Relaxed structures: amorphous SiO2/HfO2 with an oxide layer of 75% Rb and 25% La

Each slab has the added oxide between SiO2 below and HfO2 above. Learned potentials melted, quenched and relaxed it. DFT then relaxed only its middle, for up to 12 steps.

A slab (Hf24La2O102Rb6Si24), relaxed in r2SCAN:
158
Lattice="10.5 0 0 0 10.5 0 0 0 29" pbc="T T F"
O 8.186 3.61 5.04
O 2.804 2.815 5.059
O 5.684 2.677 5.206
O 4.209 0.537 5.27
O 9.304 6.249 5.297
O 7.726 0.898 5.424
O 0.268 4.088 5.38
O 0.856 7.983 5.482
Si 4.201 2.12 5.632
Si 7.235 2.443 5.715
Si 9.264 4.665 5.713
O 8.827 8.846 5.723
O 6.186 9.282 5.703
O 3.549 8.567 5.79
Si 1.425 3.113 5.951
Si 9.853 7.605 6.033
Si 4.667 9.713 6.091
Si 7.643 9.903 6.116
O 0.707 1.694 6.345
Si 2.077 8.446 6.465
O 1.689 9.894 7.07
O 4.124 2.274 7.238
O 7.365 2.613 7.337
O 1.978 3.761 7.336
O 8.797 4.752 7.268
Si 0.971 0.713 7.627
O 2.145 7.383 7.698
O 10.065 7.369 7.659
O 4.688 10.034 7.679
O 7.71 10.076 7.726
Si 2.926 2.761 8.205
Si 7.881 3.848 8.255
O 10.11 0.345 8.39
O 1.993 1.491 8.635
Si 0.854 7.152 8.663
O 6.679 4.753 8.905
O 0.909 5.483 8.891
Si 8.715 10.262 8.984
Si 4.659 9.945 9.293
O 3.535 3.633 9.375
O 8.851 3.454 9.494
O 6.024 9.14 9.618
O 8.671 8.76 9.664
O 4.785 0.988 9.855
O 3.467 9.226 10.085
O 8.2 0.673 10.248
O 0.942 7.331 10.309
Si 6.5 5.386 10.396
Si 7.229 8.476 10.399
Si 1.028 5.64 10.491
O 6.957 6.918 10.536
Si 3.75 4.199 10.849
O 4.97 5.261 10.9
Si 8.963 4.026 11.017
O 2.341 4.971 11.215
O 10.186 5.088 11.199
O 7.52 4.646 11.402
Si 4.747 1.337 11.45
O 1.376 9.967 11.596
O 4.194 2.878 11.7
Si 2.848 9.407 11.684
Si 7.622 0.38 11.77
O 7.353 9.248 11.846
Rb 1.397 2.013 11.882
O 6.283 1.256 11.988
O 9.259 2.81 11.973
O 3.826 0.273 12.207
Rb 10.131 8.374 12.631
O 3.15 8.202 12.681
O 8.622 0.681 13.018
Si 8.899 2.276 13.485
Rb 5.596 6.93 13.908
O 7.679 2.943 14.2
O 2.336 3.278 14.189
O 10.242 2.496 14.332
O 9.701 5.993 14.469
Rb 4.983 2.91 15.095
La 1.188 6.35 15.082
Si 1.174 2.876 15.183
Rb 3.16 9.973 15.226
Rb 8.546 9.643 15.647
La 8.672 4.407 15.898
O 5.957 8.538 15.896
O 1.307 1.521 16.049
O 0.761 4.243 16.04
O 0.72 8.321 15.977
O 6.499 4.992 16.238
O 7.589 2.401 17.611
O 9.751 6.038 17.664
O 1.822 6.513 17.761
O 4.568 6.597 17.804
Hf 5.787 8.4 17.761
O 2.071 10.02 17.806
O 4.73 10.267 17.843
O 10.098 3.005 17.923
O 2.181 3.106 17.929
O 10.053 10.177 17.87
O 5.026 3.078 18.022
Hf 0.821 8.44 17.957
Hf 0.98 1.335 18.068
Hf 5.933 5.059 18.106
Hf 0.882 4.69 18.231
O 7.251 9.843 18.238
Hf 6.155 1.239 18.417
O 7.101 6.971 18.456
O 7.568 4.62 19.249
Hf 8.688 2.914 19.351
Hf 3.511 3.091 19.433
Hf 8.756 6.347 19.352
Hf 3.305 6.609 19.417
Hf 3.401 10.043 19.418
Hf 8.814 10.163 19.443
O 2.321 1.3 19.618
O 9.757 8.234 19.647
O 2.165 8.308 19.599
O 2.279 4.844 19.71
O 4.739 8.352 19.82
O 4.801 1.306 19.938
O 7.519 1.288 19.898
O 10.089 1.285 19.854
O 10.062 4.737 19.895
O 4.771 4.885 19.885
O 3.621 3.037 21.539
O 8.872 3.045 21.542
O 3.627 6.543 21.538
O 8.875 6.542 21.544
O 3.625 10.049 21.542
O 8.876 10.042 21.543
O 0.9 3.043 21.738
O 6.15 3.041 21.736
O 0.903 6.541 21.732
O 6.153 6.543 21.739
O 0.902 10.042 21.74
O 6.154 10.043 21.733
Hf 5.035 1.291 22.026
Hf 10.288 1.292 22.026
Hf 5.039 4.792 22.022
Hf 10.286 4.792 22.027
Hf 5.04 8.293 22.024
Hf 10.288 8.291 22.027
Hf 2.373 3.041 23.125
Hf 7.621 3.041 23.126
Hf 2.374 6.54 23.121
Hf 7.625 6.541 23.129
Hf 2.374 10.042 23.128
Hf 7.623 10.042 23.126
O 3.667 1.293 23.502
O 8.915 1.294 23.497
O 3.668 4.791 23.492
O 8.918 4.793 23.502
O 3.668 8.294 23.494
O 8.918 8.292 23.5
O 1.225 1.292 23.554
O 6.474 1.291 23.552
O 1.227 4.794 23.552
O 6.476 4.792 23.551
O 1.227 8.289 23.552
O 6.477 8.295 23.554

A slab (Hf24La2O102Rb6Si24), relaxed in r2SCAN:
158
Lattice="10.5 0 0 0 10.5 0 0 0 29" pbc="T T F"
O 7.322 1.73 5.014
O 6.641 9.567 5.094
O 9.236 10.458 5.123
O 0.609 8.67 5.239
O 7.77 4.581 5.332
O 7.495 7.1 5.28
O 1.306 0.767 5.482
O 10.034 6.24 5.545
Si 7.697 0.242 5.566
O 2.22 6.694 5.739
O 4.83 7.526 5.682
Si 6.352 8.117 5.826
Si 0.179 10.134 5.777
Si 7.357 3.101 5.92
Si 8.454 5.959 5.922
O 3.028 2.708 5.953
O 4.219 4.967 6.042
Si 0.727 7.261 6.04
Si 3.73 6.478 6.306
O 5.844 3.1 6.538
Si 1.938 1.7 6.655
Si 4.263 3.494 6.709
O 8.655 2.882 6.849
O 7.672 0.173 7.2
O 6.643 8.289 7.409
O 0.143 10.117 7.407
O 0.671 2.4 7.455
O 8.443 6.073 7.555
O 0.541 7.594 7.64
O 2.887 0.908 7.741
O 3.634 6.554 7.904
Si 9.725 2.888 8.037
Si 7.491 9.409 8.209
O 3.903 3.24 8.301
Si 0.024 8.908 8.488
O 10.012 4.357 8.671
O 8.885 8.805 8.751
Si 3.555 1.815 8.969
Si 9.017 5.545 8.981
O 9.114 1.863 9.136
O 5.023 1.287 9.411
O 6.515 9.691 9.438
Si 3.508 6.796 9.523
O 7.748 4.993 9.818
O 0.657 9.204 9.904
O 2.045 6.394 10.019
O 9.948 6.384 10.018
O 3.732 8.342 10.055
O 2.588 2.055 10.223
O 4.654 5.892 10.268
Si 5.913 0.361 10.365
Si 8.814 1.591 10.693
O 1.041 4.143 10.783
Si 0.794 5.762 10.834
Rb 6.954 7.489 10.802
O 7.31 0.951 10.986
O 10.062 0.728 11.269
Si 7.676 4.357 11.344
O 8.628 3.02 11.432
Si 2.168 3.126 11.42
O 6.103 3.94 11.43
Si 0.548 9.857 11.415
Si 3.619 9.147 11.498
O 4.89 10.252 11.465
Si 4.828 4.949 11.614
O 2.192 9.962 11.696
O 3.505 4.051 11.754
O 8.173 5.385 12.436
O 0.634 6.176 12.357
O 10.289 9.042 12.543
O 1.714 2.441 12.75
O 3.941 8.257 12.774
O 5.121 5.846 12.914
O 7.208 8.215 13.377
La 9.381 7.134 13.589
Rb 9.97 3.518 13.7
Hf 5.54 7.577 14.013
Rb 3.412 0.907 14.066
Rb 2.608 5.579 14.136
Rb 8.393 0.178 14.25
O 0.455 7.138 15.342
O 4.911 9.09 15.255
O 6.119 6.765 15.8
O 0.943 4.328 15.853
O 8.696 5.522 16.102
O 9.875 2.049 16.198
O 2.099 2.022 16.583
Si 0.743 2.879 16.568
O 7.809 9.213 16.566
Rb 2.117 9.144 16.653
Hf 0.009 5.973 16.756
Hf 5.869 8.736 16.922
Hf 6.912 5.126 17.044
O 4.829 4.53 17.242
O 7.548 3.259 17.572
O 5.139 10.461 17.846
O 0.12 3.467 18.041
O 10.25 0.16 18.104
La 3.937 2.238 18.138
O 1.748 6.441 18.072
O 4.724 7.433 18.071
O 9.861 7.487 18.095
Hf 8.986 2.045 18.154
Hf 8.792 9.237 18.296
Hf 3.646 5.684 18.359
O 7.111 6.02 18.707
O 7.792 0.614 18.928
O 2.703 4.065 19.022
O 7.006 8.714 19.04
O 1.852 8.939 19.474
O 2.043 1.659 19.567
Hf 5.958 0.059 19.735
Hf 0.645 7.319 19.684
Hf 0.876 0.108 19.814
Hf 5.89 7.194 19.816
Hf 1.009 3.514 19.872
O 4.9 1.689 20.13
O 9.975 2.011 20.137
O 4.51 5.727 20.149
O 0.056 5.378 20.177
O 9.861 8.944 20.239
O 4.867 8.934 20.335
O 0.746 0.162 21.9
O 5.995 0.163 21.889
O 0.744 3.66 21.896
O 5.993 3.665 21.89
O 0.746 7.166 21.895
O 5.994 7.162 21.887
O 3.467 0.166 22.082
O 8.72 0.163 22.09
O 3.463 3.663 22.081
O 8.718 3.664 22.089
O 3.468 7.164 22.089
O 8.716 7.166 22.084
Hf 4.583 1.915 22.369
Hf 9.835 1.914 22.381
Hf 4.581 5.413 22.371
Hf 9.831 5.416 22.375
Hf 4.584 8.915 22.369
Hf 9.835 8.914 22.38
Hf 2.002 0.163 23.481
Hf 7.247 0.162 23.475
Hf 1.997 3.662 23.479
Hf 7.244 3.663 23.476
Hf 1.997 7.163 23.48
Hf 7.244 7.163 23.474
O 5.951 1.916 23.843
O 0.699 5.418 23.847
O 5.947 5.414 23.846
O 5.951 8.915 23.843
O 0.703 1.915 23.857
O 3.147 1.914 23.898
O 8.392 1.913 23.902
O 3.142 5.41 23.9
O 8.389 5.416 23.899
O 0.705 8.912 23.855
O 3.148 8.917 23.898
O 8.393 8.911 23.902

A slab (Hf24La2O102Rb6Si24), relaxed in r2SCAN:
158
Lattice="10.5 0 0 0 10.5 0 0 0 29" pbc="T T F"
O 9.89 1.242 5.032
O 2.17 0.05 5.073
O 4.675 0.869 5.098
O 7.197 1.579 5.275
O 4.207 8.718 5.434
O 5.341 3.475 5.553
Si 0.76 0.581 5.725
Si 3.661 10.243 5.702
Si 5.706 1.906 5.818
O 4.379 6.017 5.812
O 2.787 3.875 5.914
Si 8.631 1.666 6.025
Si 4.265 4.461 6.267
Si 4.683 7.5 6.425
O 0.191 9.733 6.432
O 8.65 3.185 6.614
O 0.354 4.46 6.583
O 1.183 1.843 6.65
O 6.298 7.531 6.686
Si 1.56 3.396 6.862
O 8.454 5.859 6.989
Si 9.352 4.511 7.218
O 8.646 0.603 7.268
O 3.704 10.429 7.328
O 5.608 1.663 7.435
Si 7.62 7.162 7.573
O 8.622 8.437 7.57
Si 9.533 9.768 7.574
O 3.813 7.754 7.78
O 4.452 4.374 7.891
Si 4.726 0.668 8.358
O 2.054 3.38 8.407
O 9.582 4.357 8.814
Si 3.517 3.482 9.03
O 7.023 6.74 9.014
O 10.397 9.867 8.953
O 4.084 1.956 9.235
Si 3.302 7.864 9.27
Rb 6.744 3.352 9.404
O 1.978 6.918 9.37
O 5.471 10.179 9.363
O 2.676 9.339 9.52
Si 1.198 9.891 10.061
O 4.565 7.348 10.16
Si 9.889 4.831 10.349
O 3.363 4.297 10.415
O 10.081 6.434 10.385
Si 6.163 7.077 10.384
Si 1.031 7.101 10.683
O 1.315 0.757 10.762
O 0.738 4.118 10.92
O 6.769 8.528 10.876
Rb 9.482 1.662 10.986
Si 5.918 9.954 10.956
O 0.763 8.631 11.082
O 8.603 4.388 11.185
O 6.748 0.796 11.348
O 6.36 5.736 11.264
Si 2.196 4.653 11.538
O 1.844 6.248 11.789
O 4.773 9.693 12.041
O 6.692 3.242 12.33
Si 7.335 4.775 12.263
Si 6.769 1.688 12.868
O 2.619 4.133 12.943
Rb 8.502 8.537 13.236
O 8.211 1.17 13.354
O 7.813 5.552 13.498
Rb 1.255 0.32 13.632
O 5.418 1.158 13.574
Si 4.957 10.039 13.683
Rb 10.315 5.841 14.307
O 6.163 9.244 14.372
O 3.595 9.885 14.44
Si 3.033 3.917 14.551
O 2.49 2.403 14.807
O 4.58 4.04 14.841
O 9.987 2.247 14.896
Si 8.578 1.419 15.047
O 7.243 2.23 15.408
O 2.026 4.761 15.537
O 8.737 10.443 15.682
O 8.475 7.857 15.797
O 0.994 7.522 16.117
La 4.898 2.094 16.205
Hf 0.941 2.92 16.182
Rb 7.352 4.978 16.315
Hf 6.817 8.888 16.402
O 1.168 10.123 16.432
La 3.11 8.66 16.458
O 10.38 4.477 16.934
Hf 9.991 8.829 16.864
O 5.453 7.614 17.081
O 5.473 10.393 17.182
O 2.67 2.289 17.459
Hf 1.154 5.964 17.52
O 10.495 1.969 17.611
O 3.037 6.696 17.931
O 7.936 9.145 18.025
O 5.261 3.179 18.233
O 10.069 7.069 18.15
Hf 1.44 0.614 18.321
O 3.116 10.005 18.409
O 8.157 3.35 18.627
O 10.354 9.929 18.585
O 1.545 4.459 18.918
O 6.79 6.161 18.984
Hf 4.839 6.687 18.966
Hf 10.206 3.25 19.193
Hf 4.94 10.343 19.189
O 6.794 0.881 19.446
Hf 3.123 3.244 19.388
Hf 6.644 2.878 19.631
Hf 8.589 6.686 19.558
Hf 8.598 10.298 19.585
O 1.486 2.023 19.758
O 4.859 8.46 19.913
O 4.311 1.568 20.039
O 4.292 4.948 19.972
O 9.439 1.552 20.093
O 9.57 5.047 20.058
O 9.131 8.473 20.2
O 2.927 3.246 21.69
O 8.178 3.24 21.686
O 8.171 6.75 21.687
O 2.92 6.755 21.694
O 2.918 10.253 21.691
O 8.168 10.25 21.684
O 0.205 3.247 21.878
O 5.455 3.248 21.878
O 0.198 6.75 21.885
O 5.446 6.751 21.888
O 5.446 10.249 21.887
O 0.196 10.251 21.885
Hf 4.333 1.5 22.173
Hf 9.583 1.499 22.17
Hf 4.338 4.997 22.175
Hf 9.589 4.995 22.169
Hf 4.331 8.501 22.179
Hf 9.583 8.5 22.171
Hf 1.671 3.248 23.273
Hf 6.922 3.245 23.269
Hf 1.669 6.75 23.276
Hf 6.921 6.748 23.272
Hf 6.919 10.248 23.271
Hf 1.667 10.251 23.275
O 2.962 1.5 23.648
O 8.212 1.494 23.644
O 2.965 4.999 23.643
O 8.216 4.994 23.637
O 8.212 8.5 23.642
O 0.519 1.503 23.7
O 5.771 1.501 23.699
O 0.525 4.997 23.698
O 5.777 4.996 23.699
O 0.519 8.5 23.698
O 2.96 8.505 23.651
O 5.772 8.499 23.701

A slab (Hf24La2O102Rb6Si24), relaxed in r2SCAN:
158
Lattice="10.5 0 0 0 10.5 0 0 0 30" pbc="T T F"
O 2.688 8.373 5.463
O 5.634 8.903 5.502
O 8.114 7.74 5.56
O 8.917 5.226 5.795
O 0.233 7.231 5.784
O 9.83 2.774 6.007
O 2.514 5.866 6.132
O 7.098 3.295 6.211
Si 9.237 6.753 6.223
Si 4.132 8.754 6.164
O 1.936 1.716 6.283
Si 1.753 7.309 6.31
Si 7.04 8.724 6.306
O 4.581 2.198 6.472
Si 8.638 3.799 6.508
O 4.945 4.82 6.453
O 7.721 10.191 6.526
Si 0.407 1.832 6.834
O 3.812 10.216 6.772
O 10.269 0.332 6.879
Si 5.612 3.394 6.876
Si 3.354 1.25 6.984
Si 3.883 5.871 7.028
O 4.424 7.41 7.052
Si 8.854 0.055 7.638
O 9.16 6.843 7.845
O 6.888 8.104 7.828
O 1.863 7.658 7.929
O 8.757 3.938 8.135
O 0.353 2.418 8.373
O 8.46 1.379 8.488
O 5.71 3.415 8.48
O 3.043 1.366 8.552
O 3.432 5.638 8.583
Si 8.254 7.881 8.7
O 9.001 9.326 8.683
Si 9.342 2.672 8.966
Si 2.546 6.866 9.207
O 3.638 7.976 9.732
Si 5.57 3.2 10.073
Si 3.021 1.473 10.177
O 8.065 7.421 10.166
Rb 0.633 9.829 10.2
O 1.724 6.467 10.542
O 6.696 2.161 10.616
O 4.168 2.581 10.55
O 9.187 2.833 10.57
O 3.548 10.475 10.614
O 5.664 4.653 10.816
O 1.723 1.781 10.981
Si 3.907 8.977 10.972
Si 8.056 2.033 11.484
O 5.361 8.96 11.617
O 8.617 0.52 11.7
Rb 8.9 5.633 11.719
Si 2.383 6.789 12.032
O 2.878 8.338 12.104
Si 5.247 5.333 12.226
O 3.619 5.724 12.301
O 6.139 6.625 12.483
O 10.104 8.828 12.517
Si 8.829 9.846 12.85
O 7.809 2.843 12.866
Si 6.092 8.219 12.865
O 7.575 8.831 12.889
Rb 2.832 3.011 13.132
O 1.173 6.667 13.075
O 5.544 4.238 13.392
Si 0.079 7.773 13.714
Si 6.802 3.368 14.096
O 9.393 6.918 14.322
O 5.492 8.445 14.32
O 8.957 10.467 14.292
O 6.031 2.127 14.795
O 0.884 8.699 14.77
O 7.703 4.21 15.1
Rb 3.335 9.892 15.126
Rb 9.91 2.149 15.644
La 7.425 9.262 15.731
Rb 4.347 6.062 16.398
Si 0.504 8.912 16.373
La 8.886 5.906 16.458
O 9.473 8.503 16.661
O 0.914 10.471 16.719
O 7.831 0.824 16.829
Hf 6.107 1.913 16.835
O 6.938 7.364 16.998
O 1.503 7.872 17.113
O 4.938 0.38 17.211
O 0.138 4.503 17.184
O 5.54 3.708 17.375
Hf 1.275 0.501 18.68
O 2.15 2.626 18.699
O 7.9 5.514 18.707
O 2.595 5.903 18.734
O 6.943 2.135 18.81
O 6.82 9.54 18.81
O 2.771 9.643 18.757
Hf 8.157 0.57 18.906
O 9.979 1.52 18.898
Hf 1.107 4.5 18.856
Hf 6.663 7.445 19.01
O 5.376 5.883 19.072
Hf 4.713 9.983 19.075
Hf 6.37 4.096 19.221
Hf 1.414 7.87 19.155
O 0.198 9.437 19.294
O 0.051 6.355 19.408
O 4.841 8.082 19.754
O 4.535 1.019 20.202
O 10.171 3.895 20.277
Hf 3.316 2.553 20.422
O 4.733 3.949 20.372
Hf 3.766 6.01 20.375
Hf 8.938 5.707 20.477
O 7.774 7.372 20.692
O 8.359 0.888 20.84
O 1.531 1.153 20.776
Hf 10.078 2.029 20.914
O 7.55 4.268 20.935
O 2.298 4.355 20.884
O 2.393 7.5 20.86
O 3.592 2.49 22.55
O 8.847 5.985 22.549
O 8.843 2.482 22.552
O 3.598 5.982 22.55
O 3.597 9.48 22.553
O 8.846 9.482 22.552
O 1.067 2.483 22.747
O 6.317 2.484 22.746
O 1.073 5.985 22.741
O 6.322 5.985 22.749
O 1.07 9.484 22.747
O 6.32 9.482 22.744
Hf 2.183 0.734 23.036
Hf 7.434 0.734 23.036
Hf 2.186 4.234 23.034
Hf 7.434 4.234 23.035
Hf 2.189 7.735 23.036
Hf 7.438 7.734 23.037
Hf 4.846 2.484 24.133
Hf 10.097 2.482 24.136
Hf 4.851 5.983 24.136
Hf 10.104 5.983 24.131
Hf 4.854 9.482 24.134
Hf 10.101 9.481 24.135
O 3.557 0.739 24.505
O 8.806 0.734 24.509
O 3.554 4.237 24.51
O 8.807 4.237 24.506
O 3.562 7.733 24.51
O 8.813 7.735 24.509
O 0.747 0.732 24.563
O 5.997 0.732 24.559
O 0.747 4.234 24.557
O 5.996 4.232 24.56
O 0.753 7.732 24.559
O 6.003 7.735 24.561

A slab (Hf24La2O102Rb6Si24), relaxed in r2SCAN:
158
Lattice="10.5 0 0 0 10.5 0 0 0 30" pbc="T T F"
O 8.064 9.692 5.458
O 6.904 7.275 5.699
O 8.141 2.042 5.899
O 1.685 6.778 5.969
O 9.667 7.594 5.974
O 1.143 9.414 5.963
O 4.306 6.373 6.096
Si 8.178 8.204 6.163
O 1.596 1.596 6.277
O 2.412 4.269 6.337
Si 8.206 0.493 6.453
Si 0.683 7.931 6.497
Si 2.838 5.842 6.623
O 10.346 3.455 6.652
Si 0.858 0.258 6.845
Si 5.647 7.048 6.752
Si 1.409 3.101 6.91
O 9.749 0.4 6.967
Si 8.802 3.103 6.976
O 8.108 4.556 7.151
O 6.993 0.261 7.548
O 5.395 8.51 7.481
O 7.948 8.412 7.784
O 6.148 6.028 7.9
O 0.767 7.976 8.127
O 2.857 6.079 8.217
Si 6.639 9.309 8.216
O 8.52 2.298 8.372
O 1.36 10.481 8.368
O 1.627 2.932 8.497
Si 7.375 5.182 8.468
Si 0.899 9.18 9.218
O 8.208 6.238 9.335
O 6.852 3.969 9.402
Si 7.688 2.595 9.743
Si 3.011 5.753 9.777
O 6.407 9.37 9.768
O 10.063 9.766 9.881
Si 1.943 3.027 10.131
O 3.131 4.183 10.135
O 4.14 6.863 10.235
O 6.658 1.454 10.25
O 2.116 8.904 10.255
O 1.915 6.41 10.848
Si 8.327 6.613 10.93
Si 6.657 10.46 10.911
O 2.421 1.764 11.044
O 8.681 2.782 11.038
O 0.649 3.594 10.973
Si 2.926 7.727 10.997
O 9.345 7.824 11.232
O 9.237 5.349 11.331
Si 9.538 9.393 11.356
O 8.113 10.228 11.584
Si 9.716 3.914 11.66
O 7.034 6.902 11.784
O 5.531 10.191 11.98
Rb 5.504 4.656 12.165
O 3.558 8.223 12.365
O 10.394 9.867 12.579
Si 2.824 1.617 12.697
Si 4.463 9.451 12.988
O 3.408 0.153 13.136
O 3.765 2.797 13.131
O 9.58 3.805 13.295
La 9.353 1.154 13.556
O 1.445 1.527 13.625
Rb 1.89 4.748 14.027
O 9.574 6.518 13.989
La 7.565 7.868 14.033
O 7.343 5.232 14.245
O 5.245 8.868 14.233
Si 8.936 5.101 14.389
O 7.858 10.389 14.607
Si 1.293 1.236 15.297
Rb 5.26 1.503 15.298
O 0.005 0.232 15.388
O 0.826 2.719 15.693
Rb 0.575 7.932 15.823
O 9.406 4.651 15.869
O 2.568 0.69 16.136
O 3.185 5.551 16.201
O 8.135 8.228 16.314
Hf 8.459 10.447 16.549
O 8.645 1.928 16.621
Rb 5.962 4.907 16.58
Rb 4.227 8.476 16.777
Hf 10.043 3.247 17.158
Si 2.559 5.465 17.647
O 4.267 2.564 17.729
O 6.876 10.143 17.831
O 1.821 6.888 18.005
O 9.668 9.663 17.971
Hf 2.746 1.261 18.143
O 1.411 4.359 18.067
O 0.808 1.919 18.226
Hf 8.106 7.953 18.342
O 6.244 7.109 18.584
O 6.653 3.524 18.85
O 3.796 5.289 18.804
O 9.614 6.833 18.811
O 4.248 0.013 19.075
O 9.466 3.56 19.189
O 1.719 10.269 19.265
Hf 4.716 3.359 19.496
Hf 0.858 6.905 19.762
Hf 9.991 10.328 19.819
Hf 6.487 10.388 19.798
O 8.228 1.095 19.855
O 2.886 2.478 19.885
Hf 1.005 3.252 19.927
Hf 4.872 6.781 19.968
O 8.12 9.11 19.993
O 3.019 7.757 20.055
Hf 7.852 2.977 20.21
Hf 3.12 9.665 20.487
O 5.752 1.749 20.572
O 0.649 5.128 20.636
O 0.317 8.639 20.641
O 5.331 8.756 20.638
O 0.198 1.568 20.709
O 5.431 5.024 20.678
O 1.724 3.339 22.252
O 6.979 3.336 22.26
O 1.728 6.835 22.252
O 6.979 6.83 22.257
O 1.724 10.333 22.251
O 6.973 10.339 22.259
O 4.449 3.335 22.445
O 9.7 6.839 22.449
O 9.693 10.336 22.444
O 9.7 3.34 22.456
O 4.452 6.835 22.453
O 4.447 10.338 22.454
Hf 0.309 1.586 22.732
Hf 5.564 1.588 22.743
Hf 0.314 5.09 22.737
Hf 5.566 5.085 22.74
Hf 0.313 8.589 22.734
Hf 5.562 8.587 22.74
Hf 2.976 3.335 23.836
Hf 8.227 3.337 23.847
Hf 2.976 6.835 23.84
Hf 8.229 6.836 23.842
Hf 2.973 10.335 23.838
Hf 8.227 10.335 23.84
O 1.677 1.586 24.204
O 6.93 1.59 24.219
O 1.678 5.091 24.215
O 6.93 5.085 24.218
O 1.68 8.588 24.209
O 6.932 8.585 24.21
O 4.118 1.59 24.264
O 9.372 1.581 24.26
O 4.12 5.081 24.259
O 9.374 5.091 24.265
O 4.121 8.585 24.264
O 9.374 8.588 24.262

A slab (Hf24La2O102Rb6Si24), relaxed in r2SCAN:
158
Lattice="10.5 0 0 0 10.5 0 0 0 30" pbc="T T F"
O 3.106 8.949 5.456
O 0.48 10.253 5.485
O 5.95 8.423 5.607
O 4.925 0.256 5.936
O 8.492 9.428 6.043
Si 4.584 9.181 6.133
O 8.967 1.576 6.185
Si 1.683 9.349 6.179
O 7.892 6.78 6.282
Si 9.61 0.079 6.363
Si 7.364 8.308 6.451
O 0.907 7.991 6.572
O 6.48 2.259 6.699
O 8.209 4.13 6.875
O 10.202 5.732 6.994
Si 5.309 1.259 7.14
Si 8.014 2.541 7.107
Si 8.597 5.654 7.226
O 3.987 2.076 7.509
Rb 5.158 5.776 7.493
O 2.145 10.183 7.491
Si 0.682 6.831 7.65
O 4.511 8.769 7.728
O 10.131 0.107 7.921
O 2.105 6.207 8.022
O 7.072 8.589 8.034
O 5.833 0.377 8.403
Si 1.116 0.447 8.484
O 1.533 2.036 8.469
O 8.243 2.182 8.679
Si 3.064 2.583 8.707
Si 5.747 9.278 8.673
O 3.358 4.165 8.774
O 8.265 6.064 8.775
O 0.012 7.313 9.055
Si 2.675 5.5 9.342
O 3.891 6.309 9.882
Si 9.228 6.806 9.909
O 1.23 10.273 9.944
O 3.624 1.921 10.096
Si 8.829 2.355 10.158
O 10.242 3.135 10.176
O 1.377 5.111 10.208
O 5.5 8.944 10.216
O 8.98 0.845 10.696
O 8.66 8.003 10.793
O 9.475 5.599 10.929
Si 0.128 4.492 10.983
O 7.903 3.252 11.146
Si 1.401 10.046 11.545
Si 3.252 2.03 11.685
Rb 5.484 5.099 11.684
O 2.725 3.549 11.841
Si 5.335 8.568 11.808
O 1.885 8.567 11.921
O 2.347 0.755 12.049
O 6.708 1.385 12.247
O 4.167 7.568 12.242
Si 9.12 0.392 12.256
O 6.612 7.718 12.296
Si 8.216 8.087 12.403
O 0.079 10.264 12.415
O 0.393 4.213 12.555
Si 7.654 2.644 12.66
O 8.117 9.721 12.687
O 5.077 9.912 12.672
O 4.401 2 12.811
O 2.293 5.959 12.876
Si 2.695 7.541 12.911
Si 1.949 4.38 13.036
O 8.987 1.772 13.147
Si 5.528 0.875 13.219
O 8.932 7.336 13.54
O 7.079 3.717 13.645
O 2.256 3.649 14.404
O 2.694 8.025 14.435
O 5.809 1.016 14.768
Rb 9.394 5.217 15.181
Rb 6.816 8.746 15.405
La 5.631 3.469 15.582
O 4.092 5.322 15.837
Rb 3.216 0.25 15.901
Rb 9.085 1.252 16.154
O 1.442 5.861 16.181
Hf 3.125 6.975 16.168
Hf 2.246 4.078 16.419
O 7.494 3.526 16.699
O 0.611 3.09 16.849
O 4.465 8.319 16.772
O 3.853 2.768 17.014
O 8.87 9.35 17.581
O 2.629 7.13 18.226
O 9.367 4.877 18.541
O 2.604 9.791 18.507
O 5.776 9.99 18.541
Hf 7.653 3.624 18.648
O 2.433 4.385 18.561
O 5.66 4.677 18.563
La 0.429 8.625 18.666
Hf 0.287 3.223 18.839
Hf 4.207 8.488 18.783
O 9.065 2.271 18.9
Hf 7.544 8.907 18.948
Hf 4.233 3.222 18.976
O 6.158 7.414 18.989
O 6.195 2.271 19.19
O 1.491 1.793 19.273
O 8.829 7.586 19.673
Hf 2.397 5.843 20.043
Hf 2.369 0.368 20.216
Hf 5.751 0.602 20.229
O 3.991 1.724 20.242
Hf 5.718 5.868 20.194
O 0.754 6.917 20.157
Hf 9.513 5.869 20.273
O 4.027 7.032 20.309
O 7.579 4.826 20.538
O 0.612 4.418 20.597
O 4.109 4.512 20.638
O 0.768 9.722 20.618
O 4.19 9.712 20.634
O 7.442 9.942 20.623
O 2.364 0.474 22.313
O 5.865 0.474 22.317
O 9.365 0.475 22.317
O 2.366 5.726 22.322
O 5.865 5.722 22.32
O 9.369 5.726 22.319
O 2.369 3.199 22.512
O 5.867 3.195 22.513
O 9.368 3.199 22.517
O 2.368 8.447 22.515
O 5.869 8.445 22.511
O 9.367 8.447 22.513
Hf 0.618 4.314 22.804
Hf 4.118 4.312 22.802
Hf 7.618 4.311 22.801
Hf 0.617 9.562 22.798
Hf 4.119 9.56 22.797
Hf 7.619 9.562 22.8
Hf 2.368 1.724 23.899
Hf 5.867 1.723 23.903
Hf 9.368 1.724 23.902
Hf 2.367 6.976 23.907
Hf 5.867 6.974 23.903
Hf 9.367 6.975 23.904
O 0.617 0.429 24.27
O 4.117 0.428 24.267
O 7.618 0.428 24.274
O 0.62 2.869 24.326
O 4.117 2.87 24.327
O 7.616 2.869 24.328
O 0.616 5.68 24.278
O 4.119 5.679 24.275
O 7.618 5.679 24.273
O 0.617 8.123 24.326
O 4.119 8.121 24.327
O 7.616 8.12 24.328
